Relaxed structures from a DFT study of an adatom of Sc on free-standing monolayer 2H-WSe2

They can include metastable forms and reference structures, such as a clean host or a free molecule. Learned potentials proposed many of the starting structures, and made any amorphous part.

A slab (ScSe72W36, charge +2, net moment 1 μB), relaxed in r2SCAN+rVV10:
109
Lattice="19.7951 0 0 -9.8975 17.143 0 0 0 19" pbc="T T F"
Se 0.002 1.905 6.996
Se 3.298 1.908 6.973
Se 6.598 1.907 6.96
Se 9.899 1.907 6.97
Se 13.192 1.906 6.985
Se 16.498 1.898 7.035
Se -1.643 4.752 6.986
Se 1.652 4.758 6.973
Se 4.949 4.762 6.959
Se 8.247 4.762 6.957
Se 11.544 4.758 6.969
Se 14.843 4.752 6.983
Se -3.298 7.609 6.967
Se 0.003 7.615 6.964
Se 3.302 7.617 6.96
Se 6.598 7.617 6.958
Se 9.895 7.617 6.958
Se 13.195 7.616 6.96
Se -4.95 10.475 6.958
Se -1.647 10.475 6.959
Se 1.654 10.476 6.963
Se 4.952 10.475 6.97
Se 8.244 10.475 6.969
Se 11.544 10.475 6.96
Se -6.606 13.339 6.967
Se -3.299 13.336 6.959
Se 0.008 13.338 6.969
Se 3.308 13.335 6.985
Se 6.598 13.328 6.986
Se 9.888 13.334 6.983
Se -8.253 16.2 6.986
Se -4.95 16.194 6.964
Se -1.648 16.193 6.963
Se 1.656 16.197 6.985
Se 4.958 16.195 7.035
Se 8.244 16.194 7.035
W 3.308 0.005 8.641
W 6.599 0.003 8.628
W 9.89 0.004 8.639
W 4.953 2.861 8.631
W 8.244 2.861 8.629
W 11.54 2.861 8.648
W -3.297 5.71 8.645
W 0.009 5.719 8.641
W 3.305 5.715 8.631
W 6.599 5.714 8.625
W 9.892 5.715 8.628
W 13.188 5.72 8.636
W -1.647 8.571 8.628
W 1.653 8.57 8.628
W 4.951 8.565 8.629
W 8.246 8.565 8.628
W 11.545 8.569 8.625
W 14.844 8.57 8.626
W -3.299 11.428 8.623
W 0.002 11.427 8.628
W 3.299 11.419 8.639
W 6.599 11.419 8.648
W 9.898 11.418 8.636
W 13.195 11.427 8.626
W -8.25 14.289 8.646
W -4.948 14.287 8.628
W -1.65 14.288 8.628
W 1.653 14.287 8.646
W 0.023 0.017 8.676
W 13.177 0.024 8.67
W 16.498 0.001 8.704
W -1.623 2.868 8.676
W 1.659 2.862 8.653
W 14.815 2.862 8.667
W 4.96 14.256 8.67
W 8.237 14.255 8.667
Se 0.032 1.923 10.341
Se 3.32 1.91 10.308
Se 6.6 1.906 10.296
Se 9.879 1.909 10.305
Se 13.166 1.922 10.338
Se 16.492 1.978 10.338
Se -1.635 4.796 10.32
Se 1.665 4.777 10.308
Se 4.955 4.765 10.297
Se 8.244 4.765 10.295
Se 11.534 4.776 10.303
Se 14.83 4.791 10.313
Se -3.3 7.628 10.297
Se 0.004 7.63 10.299
Se 3.302 7.619 10.296
Se 6.599 7.613 10.295
Se 9.896 7.618 10.294
Se 13.193 7.628 10.296
Se -4.947 10.477 10.29
Se -1.652 10.477 10.292
Se 1.644 10.468 10.298
Se 4.944 10.457 10.305
Se 8.254 10.457 10.304
Se 11.554 10.467 10.296
Se -6.59 13.327 10.297
Se -3.299 13.331 10.292
Se -0.008 13.328 10.298
Se 3.282 13.306 10.317
Se 6.598 13.297 10.338
Se 9.916 13.304 10.313
Se 8.31 16.15 10.339
Se -8.211 16.186 10.32
Se -4.937 16.188 10.299
Se -1.659 16.189 10.298
Se 1.618 16.189 10.316
Se 4.894 16.159 10.338
Sc 6.586 17.138 12.043

A slab (ScSe72W36, net moment 3 μB), relaxed in r2SCAN+rVV10:
109
Lattice="19.7951 0 0 -9.8975 17.143 0 0 0 19" pbc="T T F"
Se 0.001 1.893 6.931
Se 3.3 1.905 6.899
Se 6.597 1.905 6.897
Se 9.898 1.905 6.893
Se 13.199 1.905 6.897
Se 16.496 1.905 6.899
Se -1.65 4.758 6.902
Se 1.651 4.758 6.903
Se 4.949 4.759 6.897
Se 8.248 4.762 6.892
Se 11.547 4.762 6.891
Se 14.847 4.759 6.897
Se -3.298 7.618 6.895
Se 0.001 7.613 6.901
Se 3.299 7.618 6.895
Se 6.599 7.619 6.893
Se 9.898 7.619 6.892
Se 13.197 7.619 6.893
Se -4.949 10.476 6.895
Se -1.649 10.476 6.895
Se 1.65 10.476 6.895
Se 4.95 10.476 6.895
Se 8.251 10.477 6.897
Se 11.546 10.477 6.897
Se -6.601 13.334 6.902
Se -3.304 13.336 6.9
Se 0 13.333 6.895
Se 3.305 13.336 6.9
Se 6.603 13.334 6.902
Se 9.898 13.333 6.899
Se -8.257 16.196 6.931
Se -4.951 16.193 6.902
Se -1.65 16.19 6.895
Se 1.651 16.19 6.895
Se 4.951 16.193 6.902
Se 8.258 16.196 6.931
W 0.001 -0.001 8.605
W 3.31 0.013 8.575
W 6.603 0.001 8.563
W 9.898 0.001 8.559
W 13.193 0.001 8.562
W 16.486 0.013 8.574
W 1.667 2.859 8.575
W 4.95 2.857 8.566
W 8.25 2.859 8.558
W 11.546 2.859 8.558
W 14.846 2.857 8.565
W 18.129 2.859 8.575
W -3.302 5.716 8.563
W 0 5.709 8.569
W 3.303 5.716 8.563
W 6.601 5.714 8.559
W 9.898 5.714 8.557
W 13.195 5.714 8.558
W -4.949 8.57 8.559
W -1.65 8.572 8.562
W 1.651 8.572 8.562
W 4.95 8.571 8.559
W 8.249 8.569 8.558
W 11.547 8.569 8.558
W -6.597 11.424 8.563
W -3.298 11.427 8.561
W 0.001 11.428 8.561
W 3.3 11.427 8.561
W 6.598 11.424 8.563
W 9.898 11.428 8.565
W -4.953 14.288 8.569
W -1.648 14.286 8.561
W 1.649 14.286 8.561
W 4.954 14.288 8.568
W 8.255 14.27 8.575
W 11.542 14.27 8.575
Se 6.604 1.907 10.227
Se 9.898 1.906 10.224
Se 13.191 1.907 10.227
Se 16.487 1.91 10.249
Se -1.658 4.773 10.236
Se 1.659 4.773 10.237
Se 4.955 4.765 10.228
Se 8.251 4.763 10.223
Se 11.545 4.763 10.223
Se 14.841 4.765 10.227
Se -3.301 7.621 10.226
Se 0.001 7.62 10.227
Se 3.302 7.622 10.226
Se 6.6 7.618 10.224
Se 9.898 7.616 10.223
Se 13.196 7.618 10.224
Se -4.947 10.473 10.226
Se -1.648 10.476 10.227
Se 1.649 10.477 10.227
Se 4.948 10.473 10.226
Se 8.248 10.47 10.227
Se 11.548 10.47 10.227
Se -6.592 13.319 10.236
Se -3.297 13.332 10.227
Se 0.001 13.332 10.227
Se 3.298 13.332 10.227
Se 6.593 13.32 10.236
Se 9.898 13.322 10.25
Se -4.934 16.192 10.236
Se -1.646 16.191 10.226
Se 1.647 16.191 10.226
Se 4.935 16.192 10.236
Se 0 1.941 10.269
Se 3.309 1.91 10.25
Se -8.215 16.171 10.268
Se 8.216 16.172 10.268
Sc -9.896 17.14 12.109

A slab (ScSe72W36, net moment 1 μB), relaxed in r2SCAN+rVV10:
109
Lattice="19.7951 0 0 -9.8975 17.143 0 0 0 19" pbc="T T F"
Se 3.299 1.904 6.911
Se 6.596 1.907 6.902
Se 9.898 1.904 6.893
Se 13.2 1.906 6.898
Se 16.496 1.905 6.904
Se -1.649 4.749 6.91
Se 1.652 4.753 6.911
Se 4.95 4.758 6.902
Se 8.249 4.762 6.892
Se 11.548 4.762 6.891
Se 14.847 4.758 6.899
Se -3.298 7.617 6.895
Se 0.001 7.61 6.902
Se 3.299 7.616 6.897
Se 6.599 7.619 6.893
Se 9.899 7.619 6.891
Se 13.197 7.619 6.891
Se -4.95 10.477 6.895
Se -1.65 10.476 6.895
Se 1.651 10.476 6.896
Se 4.951 10.477 6.896
Se 8.251 10.478 6.899
Se 11.544 10.479 6.899
Se -6.608 13.339 6.91
Se -3.306 13.338 6.902
Se 0.001 13.334 6.896
Se 3.306 13.337 6.9
Se 6.608 13.339 6.913
Se 9.899 13.333 6.905
Se -4.955 16.196 6.911
Se -1.651 16.191 6.897
Se 1.652 16.191 6.896
Se 4.959 16.195 6.913
Se 8.265 16.199 6.943
Se 0.006 1.883 6.951
Se -8.264 16.205 6.951
W 3.315 0.019 8.591
W 6.603 0.003 8.568
W 9.899 0.001 8.56
W 13.192 0.003 8.565
W 16.496 0.021 8.585
W 1.674 2.86 8.592
W 4.95 2.858 8.572
W 8.252 2.86 8.56
W 11.546 2.859 8.559
W 14.844 2.856 8.569
W 18.124 2.851 8.584
W 0.002 5.708 8.575
W 3.304 5.716 8.568
W 6.604 5.716 8.56
W 9.898 5.714 8.556
W 13.194 5.716 8.558
W 16.492 5.716 8.565
W -1.65 8.571 8.561
W 1.65 8.571 8.562
W 4.951 8.571 8.56
W 8.25 8.568 8.559
W 11.548 8.568 8.558
W 14.844 8.569 8.558
W -3.299 11.428 8.561
W 0 11.428 8.56
W 3.3 11.429 8.562
W 6.599 11.422 8.566
W 9.897 11.427 8.569
W 13.197 11.424 8.565
W -4.953 14.289 8.574
W -1.649 14.285 8.562
W 1.65 14.286 8.562
W 4.95 14.286 8.574
W 8.265 14.275 8.586
W 11.534 14.269 8.584
W 9.887 17.137 8.636
Se 6.61 1.91 10.232
Se 9.899 1.906 10.225
Se 13.189 1.909 10.23
Se -1.66 4.773 10.239
Se 1.66 4.782 10.246
Se 4.959 4.768 10.232
Se 8.253 4.764 10.224
Se 11.546 4.764 10.223
Se 14.839 4.766 10.228
Se -3.301 7.622 10.226
Se 0 7.622 10.229
Se 3.302 7.624 10.228
Se 6.601 7.619 10.226
Se 9.899 7.616 10.223
Se 13.196 7.618 10.225
Se -4.947 10.472 10.226
Se -1.649 10.476 10.225
Se 1.649 10.477 10.227
Se 4.947 10.472 10.228
Se 8.248 10.467 10.23
Se 11.548 10.467 10.229
Se -6.592 13.318 10.24
Se -3.296 13.331 10.229
Se 0.001 13.332 10.226
Se 3.295 13.331 10.231
Se 6.593 13.318 10.238
Se -4.926 16.189 10.245
Se -1.643 16.19 10.228
Se 1.646 16.19 10.227
Se 4.934 16.193 10.237
Se 3.319 1.916 10.267
Se 16.479 1.916 10.263
Se 0.011 1.954 10.287
Se 9.899 13.314 10.263
Se -8.199 16.174 10.284
Se 8.2 16.163 10.298
Sc 9.879 17.13 12.109

A slab (ScSe72W36, net moment 3 μB), relaxed in r2SCAN+rVV10:
109
Lattice="19.7951 0 0 -9.8975 17.143 0 0 0 19" pbc="T T F"
Se 6.598 1.898 7.026
Se 9.899 1.898 7.026
Se 4.946 4.76 7.02
Se 8.248 4.759 7.009
Se 11.551 4.76 7.02
Se 3.293 7.622 7.026
Se 6.596 7.621 7.009
Se 9.901 7.621 7.01
Se 13.204 7.622 7.026
Se -4.945 10.478 7.038
Se -1.649 10.471 7.045
Se 1.647 10.478 7.038
Se 4.944 10.481 7.026
Se 8.249 10.481 7.02
Se 11.553 10.481 7.026
Se -3.303 13.336 7.045
Se 0.005 13.336 7.045
Se -1.649 16.187 7.038
Se 3.298 1.897 7.052
Se 13.199 1.897 7.052
Se -1.649 4.706 7.129
Se 1.642 4.765 7.052
Se 14.855 4.764 7.052
Se -3.292 7.602 7.056
Se -0.007 7.602 7.056
Se -6.609 13.348 7.056
Se 3.311 13.348 7.056
Se 6.593 13.339 7.052
Se 9.904 13.339 7.052
Se -8.296 16.219 7.129
Se -4.967 16.193 7.056
Se 1.669 16.193 7.056
Se 4.998 16.219 7.129
Se -0.017 1.895 7.159
Se 16.514 1.895 7.159
Se 8.248 16.211 7.159
W 3.305 0.009 8.743
W 6.6 0 8.703
W 9.897 0 8.703
W 13.192 0.009 8.743
W 1.696 2.883 8.724
W 4.962 2.862 8.696
W 8.248 2.859 8.683
W 11.535 2.862 8.696
W 14.801 2.883 8.724
W 0.011 5.715 8.743
W 3.31 5.723 8.696
W 6.602 5.716 8.676
W 9.895 5.716 8.676
W 13.187 5.723 8.696
W 16.486 5.715 8.743
W -4.949 8.572 8.703
W -1.649 8.571 8.718
W 1.651 8.573 8.703
W 4.951 8.57 8.683
W 8.248 8.567 8.676
W 11.546 8.57 8.683
W -6.597 11.427 8.703
W -3.299 11.429 8.707
W 0 11.429 8.707
W 3.299 11.427 8.703
W 6.597 11.415 8.696
W 9.9 11.415 8.696
W 8.248 14.234 8.724
W -4.948 14.286 8.718
W -1.649 14.286 8.707
W 1.65 14.286 8.718
W 4.954 14.276 8.743
W 11.543 14.277 8.743
W 16.518 0.012 8.847
W 19.775 0.012 8.847
W 18.146 2.833 8.847
Se 8.248 4.768 10.343
Se 6.604 7.616 10.343
Se 9.893 7.616 10.343
Se 3.349 1.922 10.393
Se 6.612 1.912 10.359
Se 9.885 1.912 10.359
Se 13.148 1.922 10.393
Se -1.649 4.803 10.438
Se 1.69 4.796 10.393
Se 4.968 4.773 10.354
Se 11.529 4.773 10.354
Se 14.807 4.796 10.393
Se -3.307 7.635 10.386
Se 0.009 7.636 10.386
Se 3.312 7.627 10.359
Se 13.185 7.627 10.359
Se -4.95 10.475 10.369
Se -1.649 10.481 10.376
Se 1.652 10.475 10.369
Se 4.949 10.462 10.359
Se 8.249 10.455 10.354
Se 11.548 10.462 10.359
Se -6.588 13.318 10.386
Se -3.295 13.331 10.376
Se -0.004 13.331 10.376
Se 3.29 13.318 10.386
Se 6.589 13.282 10.393
Se 9.908 13.282 10.393
Se -8.212 16.17 10.438
Se -4.93 16.189 10.386
Se -1.649 16.193 10.369
Se 1.632 16.189 10.386
Se 4.914 16.17 10.438
Se 0.138 1.984 10.531
Se 16.358 1.985 10.531
Se 8.248 16.032 10.532
Sc 18.146 0.953 11.991

A slab (ScSe72W36, charge +1, net moment 2 μB), relaxed in r2SCAN+rVV10:
109
Lattice="19.7951 0 0 -9.8975 17.143 0 0 0 19" pbc="T T F"
Se 0 1.909 6.948
Se 3.297 1.908 6.94
Se 6.597 1.907 6.931
Se 9.897 1.907 6.936
Se 13.191 1.908 6.937
Se -1.646 4.759 6.949
Se 1.65 4.761 6.942
Se 4.948 4.763 6.933
Se 8.246 4.763 6.93
Se 11.545 4.761 6.936
Se 14.845 4.76 6.944
Se -3.298 7.613 6.94
Se 0.002 7.617 6.938
Se 3.3 7.619 6.936
Se 6.597 7.619 6.933
Se 9.895 7.619 6.931
Se 13.196 7.619 6.932
Se -4.948 10.475 6.932
Se -1.647 10.475 6.935
Se 1.652 10.475 6.938
Se 4.95 10.476 6.942
Se 8.244 10.477 6.94
Se 11.546 10.475 6.933
Se -6.601 13.335 6.936
Se -3.297 13.333 6.932
Se 0.006 13.335 6.94
Se 3.303 13.332 6.949
Se 6.595 13.331 6.948
Se 9.898 13.329 6.939
Se -8.244 16.192 6.939
Se -4.948 16.192 6.933
Se -1.65 16.191 6.932
Se 1.65 16.192 6.944
Se 16.499 1.903 6.975
Se 4.952 16.189 6.975
Se 8.246 16.192 6.977
W 0.025 0.01 8.617
W 3.305 0.001 8.604
W 6.599 0.002 8.598
W 9.891 0.002 8.602
W 13.182 0.019 8.614
W 16.493 0.002 8.636
W -1.632 2.864 8.629
W 1.652 2.86 8.613
W 4.951 2.86 8.6
W 8.245 2.86 8.598
W 11.543 2.86 8.607
W 14.822 2.86 8.614
W -3.299 5.711 8.611
W 0.005 5.717 8.61
W 3.302 5.715 8.603
W 6.598 5.714 8.598
W 9.893 5.715 8.598
W 13.191 5.719 8.602
W -4.95 8.571 8.6
W -1.648 8.571 8.603
W 1.651 8.57 8.604
W 4.95 8.569 8.603
W 8.247 8.568 8.6
W 11.546 8.57 8.598
W -6.598 11.426 8.598
W -3.299 11.428 8.599
W 0.001 11.427 8.603
W 3.299 11.422 8.609
W 6.597 11.425 8.613
W 9.9 11.423 8.604
W -8.25 14.287 8.606
W -4.946 14.286 8.598
W -1.65 14.287 8.6
W 1.652 14.287 8.611
W 4.952 14.267 8.629
W 8.252 14.259 8.617
Se 0.015 1.907 10.291
Se 3.31 1.906 10.27
Se 6.599 1.906 10.265
Se 9.887 1.908 10.267
Se 13.178 1.915 10.287
Se 16.494 1.948 10.291
Se -1.641 4.781 10.282
Se 1.658 4.768 10.275
Se 4.953 4.763 10.267
Se 8.246 4.763 10.265
Se 11.539 4.769 10.267
Se 14.834 4.776 10.274
Se -3.301 7.624 10.269
Se 0.002 7.625 10.271
Se 3.301 7.618 10.269
Se 6.6 7.615 10.267
Se 9.897 7.618 10.264
Se 13.194 7.623 10.266
Se -4.948 10.476 10.264
Se -1.652 10.477 10.267
Se 1.646 10.471 10.271
Se 4.947 10.466 10.275
Se 8.252 10.466 10.27
Se 11.552 10.47 10.265
Se -6.593 13.33 10.264
Se -3.299 13.332 10.264
Se -0.005 13.332 10.269
Se 3.287 13.316 10.282
Se 6.604 13.318 10.291
Se 9.913 13.314 10.278
Se -8.223 16.187 10.278
Se -4.942 16.189 10.266
Se -1.655 16.191 10.266
Se 1.631 16.194 10.274
Se 4.91 16.17 10.29
Se 8.294 16.164 10.286
Sc 6.628 17.126 12.07

A slab (ScSe72W36, charge +1, net moment 2 μB), relaxed in r2SCAN+rVV10:
109
Lattice="19.7951 0 0 -9.8975 17.143 0 0 0 19" pbc="T T F"
Se 3.297 1.896 7.138
Se 6.597 1.899 7.103
Se 9.9 1.899 7.103
Se 13.2 1.896 7.139
Se 1.642 4.763 7.138
Se 4.945 4.759 7.098
Se 8.249 4.759 7.085
Se 11.552 4.759 7.099
Se 14.855 4.763 7.139
Se -3.294 7.602 7.133
Se -0.005 7.602 7.133
Se 3.294 7.62 7.103
Se 6.596 7.62 7.085
Se 9.9 7.62 7.085
Se 13.203 7.62 7.103
Se -4.947 10.477 7.113
Se -1.649 10.47 7.119
Se 1.648 10.477 7.113
Se 4.945 10.481 7.104
Se 8.248 10.481 7.099
Se 11.551 10.481 7.104
Se -6.609 13.346 7.133
Se -3.303 13.336 7.119
Se 0.006 13.336 7.119
Se 3.311 13.346 7.134
Se 6.594 13.34 7.14
Se 9.903 13.34 7.141
Se -4.965 16.194 7.133
Se -1.649 16.188 7.113
Se 1.668 16.194 7.133
Se -1.65 4.712 7.209
Se -8.29 16.215 7.209
Se 4.993 16.215 7.211
Se -0.009 1.899 7.253
Se 16.506 1.899 7.254
Se 8.249 16.201 7.253
W 3.309 0.005 8.826
W 6.601 0.001 8.78
W 9.896 0.001 8.78
W 13.188 0.005 8.826
W 1.706 2.889 8.824
W 4.964 2.862 8.777
W 8.248 2.86 8.76
W 11.534 2.863 8.778
W 14.792 2.888 8.825
W 0.009 5.72 8.825
W 3.311 5.723 8.778
W 6.602 5.716 8.752
W 9.894 5.716 8.752
W 13.185 5.723 8.778
W 16.487 5.72 8.826
W -4.951 8.573 8.78
W -1.649 8.571 8.794
W 1.652 8.573 8.78
W 4.952 8.57 8.76
W 8.248 8.567 8.753
W 11.545 8.57 8.76
W -6.598 11.426 8.781
W -3.299 11.428 8.781
W 0.001 11.428 8.781
W 3.299 11.426 8.781
W 6.597 11.413 8.779
W 9.9 11.413 8.779
W 8.248 14.223 8.827
W -4.948 14.285 8.794
W -1.649 14.286 8.781
W 1.65 14.286 8.794
W 4.948 14.274 8.827
W 11.549 14.275 8.826
W 16.509 0.006 8.925
W 19.784 0.006 8.925
W 18.146 2.844 8.925
Se 6.616 1.912 10.438
Se 9.881 1.911 10.438
Se 4.971 4.774 10.434
Se 8.248 4.768 10.42
Se 11.525 4.774 10.435
Se 3.314 7.63 10.438
Se 6.604 7.615 10.42
Se 9.892 7.616 10.42
Se 13.182 7.63 10.438
Se -4.949 10.475 10.446
Se -1.649 10.482 10.45
Se 1.651 10.475 10.446
Se 4.947 10.458 10.438
Se 8.248 10.45 10.436
Se 11.55 10.458 10.439
Se -0.005 13.33 10.45
Se -1.649 16.191 10.446
Se 3.363 1.917 10.479
Se 13.135 1.917 10.48
Se -1.649 4.81 10.517
Se 1.692 4.809 10.479
Se 14.805 4.809 10.479
Se -3.307 7.642 10.466
Se 0.009 7.642 10.466
Se -6.581 13.314 10.466
Se -3.293 13.33 10.45
Se 3.283 13.314 10.467
Se 6.578 13.272 10.481
Se 9.919 13.273 10.48
Se -8.206 16.166 10.517
Se -4.924 16.186 10.466
Se 1.626 16.186 10.467
Se 4.909 16.166 10.517
Se 0.163 1.998 10.595
Se 16.336 1.998 10.597
Se 8.249 16.004 10.597
Sc 18.149 0.953 11.915

A slab (ScSe72W36, charge +2, net moment 1 μB), relaxed in HSE06:
109
Lattice="19.7233 0 0 -9.8616 17.0809 0 0 0 19" pbc="T T F"
Se 6.574 1.9 6.948
Se 4.931 4.744 6.947
Se 8.216 4.744 6.946
Se 3.289 7.59 6.948
Se 6.574 7.59 6.946
Se 9.858 7.59 6.947
Se 13.146 7.588 6.949
Se -4.933 10.437 6.946
Se -1.642 10.437 6.947
Se 11.501 10.438 6.949
Se -3.288 13.287 6.947
Se 0.001 1.898 6.985
Se 3.285 1.901 6.961
Se 9.863 1.9 6.959
Se 13.145 1.899 6.978
Se 16.437 1.891 7.027
Se -1.639 4.734 6.975
Se 1.645 4.741 6.961
Se 11.502 4.741 6.958
Se 14.788 4.734 6.973
Se -3.287 7.581 6.956
Se 0.002 7.588 6.951
Se 1.646 10.438 6.951
Se 4.933 10.438 6.959
Se 8.214 10.438 6.958
Se -6.583 13.29 6.956
Se 0.007 13.289 6.957
Se 3.296 13.287 6.974
Se 6.574 13.281 6.977
Se 9.851 13.286 6.973
Se -8.224 16.141 6.975
Se -4.933 16.135 6.952
Se -1.643 16.135 6.951
Se 1.649 16.139 6.974
Se 4.939 16.137 7.027
Se 8.213 16.136 7.026
W 3.295 0.004 8.626
W 6.574 0.003 8.613
W 9.853 0.003 8.624
W 1.652 2.852 8.638
W 4.934 2.85 8.615
W 8.214 2.85 8.614
W 11.497 2.851 8.635
W -3.287 5.689 8.632
W 0.007 5.699 8.626
W 3.292 5.695 8.615
W 6.574 5.693 8.61
W 9.856 5.694 8.613
W 13.14 5.699 8.623
W -1.642 8.54 8.613
W 1.646 8.539 8.613
W 4.932 8.535 8.614
W 8.216 8.535 8.613
W 11.502 8.539 8.611
W 14.79 8.539 8.612
W -3.288 11.387 8.608
W 0.001 11.385 8.613
W 3.286 11.378 8.624
W 6.574 11.378 8.634
W 9.862 11.377 8.623
W 13.147 11.385 8.612
W -8.221 14.236 8.632
W -4.931 14.235 8.613
W -1.645 14.235 8.613
W 1.645 14.235 8.632
W 0.023 0.016 8.662
W 13.128 0.021 8.658
W 16.438 0.001 8.693
W -1.618 2.858 8.662
W 14.762 2.853 8.656
W 4.939 14.205 8.658
W 8.209 14.204 8.656
Se 0.033 1.916 10.322
Se 3.307 1.902 10.289
Se 6.575 1.899 10.278
Se 9.842 1.902 10.287
Se 13.116 1.916 10.321
Se 16.433 1.971 10.32
Se 4.936 4.748 10.278
Se 8.213 4.748 10.277
Se -1.629 4.779 10.302
Se 1.658 4.76 10.289
Se 11.491 4.759 10.286
Se 14.776 4.776 10.297
Se -3.288 7.602 10.279
Se 0.003 7.603 10.28
Se 3.289 7.591 10.277
Se 6.574 7.585 10.277
Se 9.86 7.59 10.276
Se 13.144 7.602 10.278
Se -4.93 10.439 10.272
Se -1.647 10.439 10.273
Se 1.636 10.43 10.28
Se 4.925 10.419 10.286
Se 8.223 10.418 10.286
Se 11.512 10.429 10.278
Se 6.574 13.248 10.32
Se -6.566 13.278 10.279
Se -3.288 13.282 10.273
Se -0.01 13.279 10.28
Se 3.267 13.256 10.299
Se 9.881 13.255 10.297
Se -8.18 16.126 10.302
Se -4.919 16.129 10.28
Se -1.655 16.129 10.28
Se 1.608 16.129 10.299
Se 4.872 16.098 10.316
Se 8.28 16.092 10.319
Sc 6.563 17.07 12.054

A slab (ScSe72W36, charge +1, net moment 2 μB), relaxed in HSE06:
109
Lattice="19.7233 0 0 -9.8616 17.0809 0 0 0 19" pbc="T T F"
Se 0.003 1.901 6.941
Se 3.286 1.9 6.936
Se 6.574 1.899 6.93
Se 9.861 1.9 6.934
Se 13.144 1.901 6.933
Se -1.64 4.744 6.941
Se 1.645 4.743 6.937
Se 4.931 4.745 6.931
Se 8.217 4.745 6.929
Se 11.503 4.744 6.934
Se 14.791 4.745 6.938
Se -3.286 7.588 6.935
Se 0.002 7.591 6.933
Se 3.289 7.591 6.932
Se 6.574 7.591 6.931
Se 9.86 7.591 6.93
Se 13.148 7.592 6.93
Se -4.93 10.437 6.93
Se -1.642 10.437 6.931
Se 1.645 10.437 6.933
Se 4.933 10.438 6.938
Se 8.216 10.438 6.937
Se 11.505 10.436 6.931
Se -6.576 13.286 6.934
Se -3.286 13.285 6.93
Se 0.004 13.286 6.935
Se 3.29 13.283 6.942
Se 6.573 13.281 6.942
Se 9.863 13.28 6.937
Se -8.213 16.133 6.937
Se -4.929 16.133 6.931
Se -1.644 16.132 6.93
Se 1.642 16.133 6.938
Se 16.438 1.897 6.965
Se 4.932 16.131 6.965
Se 8.22 16.131 6.967
W 0.021 0.01 8.609
W 3.293 0.001 8.597
W 6.575 0.001 8.593
W 9.856 0.002 8.596
W 13.134 0.016 8.605
W 16.436 0 8.62
W 1.646 2.848 8.605
W 4.933 2.849 8.595
W 8.216 2.849 8.593
W 11.502 2.848 8.601
W -1.627 2.854 8.614
W 14.772 2.852 8.606
W -3.287 5.692 8.602
W 0.004 5.697 8.599
W 3.29 5.694 8.596
W 6.575 5.694 8.593
W 9.859 5.694 8.594
W 13.145 5.698 8.596
W -4.932 8.54 8.593
W -1.642 8.541 8.595
W 1.645 8.539 8.595
W 4.932 8.538 8.596
W 8.217 8.538 8.595
W 11.505 8.539 8.593
W -6.573 11.385 8.593
W -3.286 11.387 8.592
W 0.001 11.386 8.595
W 3.287 11.382 8.6
W 6.575 11.384 8.605
W 9.864 11.381 8.598
W -8.218 14.234 8.6
W -4.928 14.234 8.593
W -1.644 14.235 8.593
W 1.646 14.235 8.602
W 4.933 14.216 8.615
W 8.22 14.21 8.609
Se 0.012 1.902 10.276
Se 3.297 1.899 10.26
Se 6.575 1.899 10.256
Se 9.853 1.9 10.258
Se 13.135 1.906 10.273
Se 16.434 1.937 10.272
Se 4.934 4.746 10.257
Se 8.216 4.746 10.256
Se -1.635 4.762 10.267
Se 1.65 4.751 10.262
Se 11.499 4.751 10.258
Se 14.783 4.759 10.262
Se -3.287 7.596 10.257
Se 0.002 7.597 10.258
Se 3.288 7.591 10.258
Se 6.575 7.588 10.258
Se 9.861 7.59 10.256
Se 13.147 7.595 10.257
Se -4.929 10.438 10.255
Se -1.644 10.439 10.256
Se 1.64 10.434 10.259
Se 4.929 10.43 10.262
Se 8.222 10.429 10.261
Se 11.51 10.433 10.257
Se -6.569 13.282 10.256
Se -3.286 13.284 10.255
Se -0.004 13.283 10.257
Se 3.276 13.269 10.267
Se 6.577 13.273 10.276
Se 9.875 13.267 10.266
Se -8.196 16.129 10.266
Se -4.924 16.131 10.256
Se -1.648 16.131 10.256
Se 1.627 16.134 10.262
Se 4.896 16.115 10.272
Se 8.259 16.108 10.266
Sc 6.596 17.069 12.07
